Relaxed structures from a DFT study of SiH4 adsorbed on fluorinated wurtzite ZnO(10-10), with 11.9 F per nm²

They can include metastable forms and reference structures, such as a clean host or a free molecule. Learned potentials proposed many of the starting structures, and made any amorphous part.

A slab (F32H4O48SiZn64), relaxed in r2SCAN+rVV10 with the first 72 atoms held:
149
Lattice="12.9027 0 0 0 10.3924 0 0 0 30" pbc="T T F"
F 0.228 5.084 5
F 6.679 5.086 5.002
F 0.231 10.291 5
F 6.679 10.28 5.001
F 3.348 4.795 5.56
F 9.8 4.792 5.567
F 3.35 9.99 5.565
F 9.803 9.985 5.575
Zn 5.143 0.086 6.165
Zn 11.598 0.092 6.163
Zn 5.142 5.278 6.165
Zn 11.596 5.282 6.166
Zn 1.609 5.006 6.352
Zn 8.059 5.004 6.354
Zn 1.609 10.204 6.354
Zn 8.057 10.197 6.355
O 4.894 1.881 6.752
O 11.345 1.885 6.753
O 4.891 7.072 6.755
O 11.343 7.074 6.755
F 1.657 1.815 6.924
F 8.106 1.809 6.923
F 1.655 7.01 6.924
F 8.105 7.008 6.924
Zn 6.365 2.623 7.646
Zn 12.816 2.628 7.646
O 0.067 4.546 7.565
O 6.515 4.541 7.564
Zn 6.362 7.818 7.645
Zn 12.815 7.821 7.645
O 0.065 9.74 7.562
O 6.511 9.736 7.564
Zn 3.394 2.386 7.68
Zn 9.843 2.387 7.68
Zn 3.392 7.582 7.68
Zn 9.842 7.583 7.68
F 2.96 4.326 7.984
F 9.396 4.321 7.989
F 2.952 9.521 7.987
F 9.393 9.515 7.994
Zn 0.012 5.168 9.414
Zn 6.463 5.165 9.413
Zn 0.011 10.362 9.412
Zn 6.462 10.361 9.413
O 0.015 1.943 9.505
O 6.466 1.941 9.506
O 0.015 7.141 9.506
O 6.466 7.138 9.506
O 3.229 1.921 9.574
O 9.68 1.92 9.573
O 3.228 7.118 9.574
O 9.68 7.115 9.574
Zn 3.212 5.186 9.766
Zn 9.664 5.185 9.766
Zn 3.213 10.382 9.767
Zn 9.664 10.382 9.767
Zn 1.595 2.583 10.441
Zn 4.875 2.57 10.447
Zn 8.046 2.583 10.441
Zn 11.327 2.569 10.447
Zn 1.595 7.781 10.441
Zn 4.876 7.765 10.447
Zn 8.047 7.78 10.441
Zn 11.326 7.766 10.447
O 1.552 4.545 10.519
O 4.884 4.542 10.481
O 8.002 4.544 10.52
O 11.336 4.541 10.481
O 1.551 9.742 10.519
O 4.884 9.737 10.481
O 8.002 9.741 10.52
O 11.336 9.738 10.481
O 1.547 1.956 12.315
O 4.893 1.961 12.347
O 8.003 1.966 12.311
O 11.347 1.959 12.348
Zn 4.897 5.173 12.348
Zn 11.361 5.174 12.347
O 4.893 7.149 12.344
O 11.344 7.15 12.343
O 1.548 7.154 12.31
O 8.001 7.166 12.309
Zn 4.915 10.379 12.34
Zn 11.352 10.377 12.344
Zn 8.02 0.003 12.376
Zn 1.572 5.188 12.379
Zn 8.015 5.203 12.368
Zn 1.567 10.384 12.377
Zn 9.669 2.61 13.048
Zn 3.214 7.797 13.049
Zn 9.669 7.807 13.043
Zn 3.211 2.583 13.069
O 3.235 4.524 13.212
O 9.681 4.548 13.196
O 3.248 9.736 13.186
O 9.684 9.743 13.212
O 0.01 4.534 13.33
O 6.461 4.557 13.333
O 0 9.746 13.328
O 6.462 9.758 13.344
Zn 0.02 2.565 13.445
Zn 6.469 2.587 13.424
Zn 0.015 7.775 13.428
Zn 6.466 7.788 13.417
F 9.425 1.759 14.836
F 2.961 6.917 14.821
F 9.404 6.97 14.831
F 2.947 1.73 14.858
Zn 3.397 4.966 15.109
Zn 9.829 5.025 15.083
Zn 3.418 10.187 15.081
Zn 9.856 10.201 15.106
Zn 12.825 0.037 15.19
Zn 6.36 0.05 15.202
Zn 12.811 5.203 15.188
Zn 6.372 5.265 15.177
O 0.057 1.956 15.31
O 6.523 1.969 15.275
O 0.05 7.121 15.267
O 6.528 7.18 15.27
F 1.672 9.49 15.687
F 1.663 4.408 15.872
F 8.112 4.434 15.877
F 8.121 9.648 15.893
O 11.297 4.516 16.049
O 4.899 4.538 16.07
O 4.877 9.698 16.08
O 11.338 9.69 16.061
Zn 1.623 7.577 16.435
Zn 8.073 2.436 16.467
Zn 8.069 7.649 16.476
Zn 1.591 2.407 16.558
Zn 11.559 2.729 16.642
Zn 11.597 7.89 16.634
Zn 5.172 2.751 16.663
Zn 5.142 7.898 16.654
F 9.797 2.199 17.275
F 3.382 2.333 17.283
F 3.354 7.395 17.254
F 9.807 7.424 17.262
H 1.458 0.581 17.546
F 6.704 2.554 17.831
F 0.172 2.796 17.847
F 6.683 7.745 17.824
F 0.257 7.807 17.797
Si 1.323 0.281 19.016
H 2.141 9.462 19.244
H 12.792 0.043 19.279
H 1.848 1.435 19.77

A slab (F32H4O48SiZn64), relaxed in r2SCAN+rVV10 with the first 72 atoms held:
149
Lattice="12.9027 0 0 0 10.3924 0 0 0 30" pbc="T T F"
F 0.228 5.084 5
F 6.679 5.086 5.002
F 0.231 10.291 5
F 6.679 10.28 5.001
F 3.348 4.795 5.56
F 9.8 4.792 5.567
F 3.35 9.99 5.565
F 9.803 9.985 5.575
Zn 5.143 0.086 6.165
Zn 11.598 0.092 6.163
Zn 5.142 5.278 6.165
Zn 11.596 5.282 6.166
Zn 1.609 5.006 6.352
Zn 8.059 5.004 6.354
Zn 1.609 10.204 6.354
Zn 8.057 10.197 6.355
O 4.894 1.881 6.752
O 11.345 1.885 6.753
O 4.891 7.072 6.755
O 11.343 7.074 6.755
F 1.657 1.815 6.924
F 8.106 1.809 6.923
F 1.655 7.01 6.924
F 8.105 7.008 6.924
Zn 6.365 2.623 7.646
Zn 12.816 2.628 7.646
O 0.067 4.546 7.565
O 6.515 4.541 7.564
Zn 6.362 7.818 7.645
Zn 12.815 7.821 7.645
O 0.065 9.74 7.562
O 6.511 9.736 7.564
Zn 3.394 2.386 7.68
Zn 9.843 2.387 7.68
Zn 3.392 7.582 7.68
Zn 9.842 7.583 7.68
F 2.96 4.326 7.984
F 9.396 4.321 7.989
F 2.952 9.521 7.987
F 9.393 9.515 7.994
Zn 0.012 5.168 9.414
Zn 6.463 5.165 9.413
Zn 0.011 10.362 9.412
Zn 6.462 10.361 9.413
O 0.015 1.943 9.505
O 6.466 1.941 9.506
O 0.015 7.141 9.506
O 6.466 7.138 9.506
O 3.229 1.921 9.574
O 9.68 1.92 9.573
O 3.228 7.118 9.574
O 9.68 7.115 9.574
Zn 3.212 5.186 9.766
Zn 9.664 5.185 9.766
Zn 3.213 10.382 9.767
Zn 9.664 10.382 9.767
Zn 1.595 2.583 10.441
Zn 4.875 2.57 10.447
Zn 8.046 2.583 10.441
Zn 11.327 2.569 10.447
Zn 1.595 7.781 10.441
Zn 4.876 7.765 10.447
Zn 8.047 7.78 10.441
Zn 11.326 7.766 10.447
O 1.552 4.545 10.519
O 4.884 4.542 10.481
O 8.002 4.544 10.52
O 11.336 4.541 10.481
O 1.551 9.742 10.519
O 4.884 9.737 10.481
O 8.002 9.741 10.52
O 11.336 9.738 10.481
O 1.539 1.964 12.316
O 4.89 1.955 12.34
O 8.005 1.964 12.312
Zn 4.908 5.185 12.338
O 11.347 7.142 12.34
O 1.551 7.159 12.309
O 4.895 7.158 12.342
O 8.002 7.154 12.308
Zn 4.909 10.373 12.345
Zn 11.356 10.375 12.347
Zn 1.565 0 12.377
Zn 8.024 0.001 12.375
O 11.344 1.956 12.351
Zn 1.561 5.194 12.374
Zn 8.025 5.19 12.378
Zn 11.353 5.164 12.352
Zn 3.211 2.603 13.04
Zn 3.215 7.807 13.042
Zn 9.67 7.791 13.043
Zn 9.668 2.591 13.076
O 3.238 4.542 13.188
O 9.685 4.532 13.221
O 3.239 9.743 13.204
O 9.688 9.728 13.203
O 0.009 4.528 13.329
O 6.457 4.557 13.332
O 0.006 9.761 13.347
O 6.465 9.751 13.336
Zn 6.463 2.587 13.411
Zn 0.014 7.79 13.413
Zn 6.471 7.78 13.419
Zn 0.01 2.559 13.459
F 9.418 1.709 14.85
F 2.955 1.756 14.829
F 2.994 6.951 14.826
F 9.41 6.95 14.829
Zn 3.423 5.003 15.073
Zn 9.845 4.999 15.116
Zn 3.408 10.2 15.098
Zn 9.857 10.159 15.102
Zn 6.374 0.044 15.19
Zn 12.813 0.03 15.224
Zn 12.826 5.228 15.175
Zn 6.344 5.252 15.184
O 0.084 7.143 15.245
O 0.052 1.951 15.332
O 6.506 1.966 15.258
O 6.512 7.166 15.27
F 1.69 4.444 15.825
F 1.679 9.574 15.827
F 8.095 4.471 15.873
F 8.119 9.613 15.886
O 4.876 4.488 16.064
O 11.338 4.533 16.068
O 11.332 9.616 16.053
O 4.885 9.714 16.072
Zn 1.629 7.591 16.447
Zn 1.628 2.467 16.462
Zn 8.013 2.471 16.452
Zn 8.066 7.613 16.47
Zn 11.6 7.819 16.643
Zn 5.117 2.693 16.652
Zn 11.604 2.769 16.746
Zn 5.146 7.92 16.658
F 3.345 2.179 17.268
F 9.726 2.436 17.257
F 3.36 7.421 17.262
F 9.8 7.371 17.265
F 6.643 2.518 17.825
F 0.333 2.904 17.826
F 0.245 7.602 17.804
F 6.686 7.737 17.822
H 0.597 0.104 17.957
H 11.351 1.186 18.19
Si 12.345 0.312 18.87
H 11.674 9.415 19.148
H 12.8 0.959 20.117

A slab (F32H4O48SiZn64), relaxed in r2SCAN+rVV10 with the first 72 atoms held:
149
Lattice="12.9027 0 0 0 10.3924 0 0 0 30" pbc="T T F"
F 0.228 5.084 5
F 6.679 5.086 5.002
F 0.231 10.291 5
F 6.679 10.28 5.001
F 3.348 4.795 5.56
F 9.8 4.792 5.567
F 3.35 9.99 5.565
F 9.803 9.985 5.575
Zn 5.143 0.086 6.165
Zn 11.598 0.092 6.163
Zn 5.142 5.278 6.165
Zn 11.596 5.282 6.166
Zn 1.609 5.006 6.352
Zn 8.059 5.004 6.354
Zn 1.609 10.204 6.354
Zn 8.057 10.197 6.355
O 4.894 1.881 6.752
O 11.345 1.885 6.753
O 4.891 7.072 6.755
O 11.343 7.074 6.755
F 1.657 1.815 6.924
F 8.106 1.809 6.923
F 1.655 7.01 6.924
F 8.105 7.008 6.924
Zn 6.365 2.623 7.646
Zn 12.816 2.628 7.646
O 0.067 4.546 7.565
O 6.515 4.541 7.564
Zn 6.362 7.818 7.645
Zn 12.815 7.821 7.645
O 0.065 9.74 7.562
O 6.511 9.736 7.564
Zn 3.394 2.386 7.68
Zn 9.843 2.387 7.68
Zn 3.392 7.582 7.68
Zn 9.842 7.583 7.68
F 2.96 4.326 7.984
F 9.396 4.321 7.989
F 2.952 9.521 7.987
F 9.393 9.515 7.994
Zn 0.012 5.168 9.414
Zn 6.463 5.165 9.413
Zn 0.011 10.362 9.412
Zn 6.462 10.361 9.413
O 0.015 1.943 9.505
O 6.466 1.941 9.506
O 0.015 7.141 9.506
O 6.466 7.138 9.506
O 3.229 1.921 9.574
O 9.68 1.92 9.573
O 3.228 7.118 9.574
O 9.68 7.115 9.574
Zn 3.212 5.186 9.766
Zn 9.664 5.185 9.766
Zn 3.213 10.382 9.767
Zn 9.664 10.382 9.767
Zn 1.595 2.583 10.441
Zn 4.875 2.57 10.447
Zn 8.046 2.583 10.441
Zn 11.327 2.569 10.447
Zn 1.595 7.781 10.441
Zn 4.876 7.765 10.447
Zn 8.047 7.78 10.441
Zn 11.326 7.766 10.447
O 1.552 4.545 10.519
O 4.884 4.542 10.481
O 8.002 4.544 10.52
O 11.336 4.541 10.481
O 1.551 9.742 10.519
O 4.884 9.737 10.481
O 8.002 9.741 10.52
O 11.336 9.738 10.481
O 11.349 1.946 12.343
O 1.552 1.965 12.31
O 4.894 1.964 12.341
O 8.001 1.956 12.307
Zn 4.897 5.176 12.347
Zn 11.357 5.179 12.345
O 1.543 7.161 12.314
O 4.889 7.152 12.342
O 8.01 7.164 12.318
Zn 4.909 10.384 12.336
Zn 1.565 0.002 12.371
Zn 1.567 5.199 12.375
Zn 8.013 5.2 12.37
O 11.342 7.153 12.353
Zn 8.031 10.384 12.381
Zn 11.352 10.359 12.353
Zn 3.217 2.61 13.048
Zn 9.671 2.599 13.036
Zn 3.212 7.807 13.04
Zn 9.67 7.781 13.094
O 3.231 4.547 13.217
O 9.681 4.537 13.185
O 3.24 9.745 13.191
O 9.688 9.723 13.231
O 0.009 4.566 13.342
O 6.456 4.556 13.331
O 0.013 9.723 13.322
O 6.458 9.753 13.329
Zn 0.015 2.596 13.418
Zn 6.471 2.586 13.419
Zn 6.462 7.785 13.411
Zn 0.012 7.754 13.454
F 3.012 1.764 14.836
F 9.404 1.756 14.82
F 2.952 6.96 14.826
F 9.441 6.908 14.89
Zn 9.83 4.947 15.087
Zn 3.382 5.01 15.113
Zn 3.426 10.206 15.077
Zn 9.855 10.201 15.126
Zn 12.851 0.033 15.161
Zn 6.34 0.052 15.18
O 0.114 1.945 15.25
Zn 6.358 5.248 15.183
Zn 12.788 5.234 15.214
O 6.501 1.966 15.267
O 0.051 7.148 15.324
O 6.521 7.167 15.261
F 8.095 4.388 15.843
F 1.699 9.63 15.831
F 1.654 4.436 15.898
F 8.096 9.682 15.868
O 11.32 4.356 15.983
O 4.874 4.523 16.067
O 4.878 9.677 16.066
O 11.361 9.756 16.07
Zn 1.628 2.427 16.466
Zn 8.061 2.401 16.463
Zn 1.634 7.655 16.459
Zn 8.022 7.685 16.46
Zn 11.595 2.585 16.634
Zn 5.143 2.731 16.654
Zn 5.123 7.885 16.656
Zn 11.62 7.99 16.751
F 9.794 2.136 17.257
F 3.357 2.243 17.272
F 3.354 7.36 17.263
F 9.726 7.762 17.296
F 0.232 2.47 17.811
F 6.687 2.553 17.818
F 6.649 7.704 17.83
F 0.341 8.047 17.83
H 11.64 6.215 17.889
H 9.429 5.161 17.985
Si 10.691 5.407 18.716
H 11.368 4.124 19.016
H 10.42 6.161 19.959

A slab (F32H4O48SiZn64), relaxed in r2SCAN+rVV10 with the first 72 atoms held:
149
Lattice="12.9027 0 0 0 10.3924 0 0 0 30" pbc="T T F"
F 0.228 5.084 5
F 6.679 5.086 5.002
F 0.231 10.291 5
F 6.679 10.28 5.001
F 3.348 4.795 5.56
F 9.8 4.792 5.567
F 3.35 9.99 5.565
F 9.803 9.985 5.575
Zn 5.143 0.086 6.165
Zn 11.598 0.092 6.163
Zn 5.142 5.278 6.165
Zn 11.596 5.282 6.166
Zn 1.609 5.006 6.352
Zn 8.059 5.004 6.354
Zn 1.609 10.204 6.354
Zn 8.057 10.197 6.355
O 4.894 1.881 6.752
O 11.345 1.885 6.753
O 4.891 7.072 6.755
O 11.343 7.074 6.755
F 1.657 1.815 6.924
F 8.106 1.809 6.923
F 1.655 7.01 6.924
F 8.105 7.008 6.924
Zn 6.365 2.623 7.646
Zn 12.816 2.628 7.646
O 0.067 4.546 7.565
O 6.515 4.541 7.564
Zn 6.362 7.818 7.645
Zn 12.815 7.821 7.645
O 0.065 9.74 7.562
O 6.511 9.736 7.564
Zn 3.394 2.386 7.68
Zn 9.843 2.387 7.68
Zn 3.392 7.582 7.68
Zn 9.842 7.583 7.68
F 2.96 4.326 7.984
F 9.396 4.321 7.989
F 2.952 9.521 7.987
F 9.393 9.515 7.994
Zn 0.012 5.168 9.414
Zn 6.463 5.165 9.413
Zn 0.011 10.362 9.412
Zn 6.462 10.361 9.413
O 0.015 1.943 9.505
O 6.466 1.941 9.506
O 0.015 7.141 9.506
O 6.466 7.138 9.506
O 3.229 1.921 9.574
O 9.68 1.92 9.573
O 3.228 7.118 9.574
O 9.68 7.115 9.574
Zn 3.212 5.186 9.766
Zn 9.664 5.185 9.766
Zn 3.213 10.382 9.767
Zn 9.664 10.382 9.767
Zn 1.595 2.583 10.441
Zn 4.875 2.57 10.447
Zn 8.046 2.583 10.441
Zn 11.327 2.569 10.447
Zn 1.595 7.781 10.441
Zn 4.876 7.765 10.447
Zn 8.047 7.78 10.441
Zn 11.326 7.766 10.447
O 1.552 4.545 10.519
O 4.884 4.542 10.481
O 8.002 4.544 10.52
O 11.336 4.541 10.481
O 1.551 9.742 10.519
O 4.884 9.737 10.481
O 8.002 9.741 10.52
O 11.336 9.738 10.481
Zn 11.338 0.016 12.337
O 4.889 1.939 12.335
O 1.539 1.956 12.306
O 8.038 1.987 12.327
Zn 4.887 5.168 12.338
O 4.879 7.139 12.323
O 8.022 7.127 12.319
O 11.365 7.137 12.326
O 1.566 7.162 12.311
Zn 4.913 10.363 12.344
Zn 8.039 0.023 12.375
O 11.306 1.989 12.364
Zn 1.569 5.199 12.368
Zn 8.036 5.153 12.398
Zn 11.323 5.158 12.372
Zn 1.558 10.388 12.37
Zn 3.214 2.592 13.029
Zn 3.225 7.808 13.048
Zn 9.687 7.764 13.04
Zn 9.66 2.686 13.164
O 3.224 4.528 13.209
O 3.23 9.743 13.197
O 9.693 9.71 13.176
O 0.016 4.549 13.314
O 6.432 4.512 13.288
O 9.689 4.63 13.345
O 6.478 9.71 13.307
O 12.893 9.749 13.329
Zn 6.468 2.547 13.428
Zn 0.006 2.586 13.412
Zn 6.459 7.743 13.375
Zn 0.016 7.777 13.389
F 9.401 1.618 14.837
F 2.952 1.764 14.824
F 3.05 6.927 14.836
F 9.721 7.265 14.965
Zn 3.408 4.935 15.103
Zn 9.86 10.059 15.071
Zn 3.381 10.226 15.086
Zn 12.821 0.059 15.169
O 6.464 1.84 15.245
Zn 6.342 5.132 15.163
Zn 12.797 5.209 15.163
O 0.15 7.128 15.238
O 6.418 7.064 15.203
Zn 6.346 10.327 15.174
O 0.075 1.962 15.265
Zn 9.736 5.154 15.348
F 8.037 4.096 15.553
F 1.664 4.43 15.895
F 8.124 9.497 15.888
F 1.662 9.586 15.851
O 11.331 4.459 16.019
O 4.833 9.629 16.032
O 4.872 4.405 16.073
O 11.354 9.702 16.096
Zn 8.054 2.285 16.433
Zn 7.913 7.53 16.407
Zn 1.738 7.567 16.402
Zn 1.598 2.436 16.486
Zn 5.133 2.604 16.638
Zn 11.568 2.685 16.634
Zn 5.083 7.836 16.607
Zn 11.828 7.955 16.579
F 8.909 6.037 16.979
F 3.329 2.145 17.263
F 9.795 2.174 17.262
F 3.389 7.252 17.307
F 6.681 2.403 17.797
F 0.201 2.53 17.824
H 10.625 7.61 17.818
F 0.426 7.727 17.811
F 6.616 7.86 17.796
H 11.254 5.439 18.703
Si 10.703 6.749 19.089
H 9.306 6.706 19.555
H 11.576 7.496 20.011
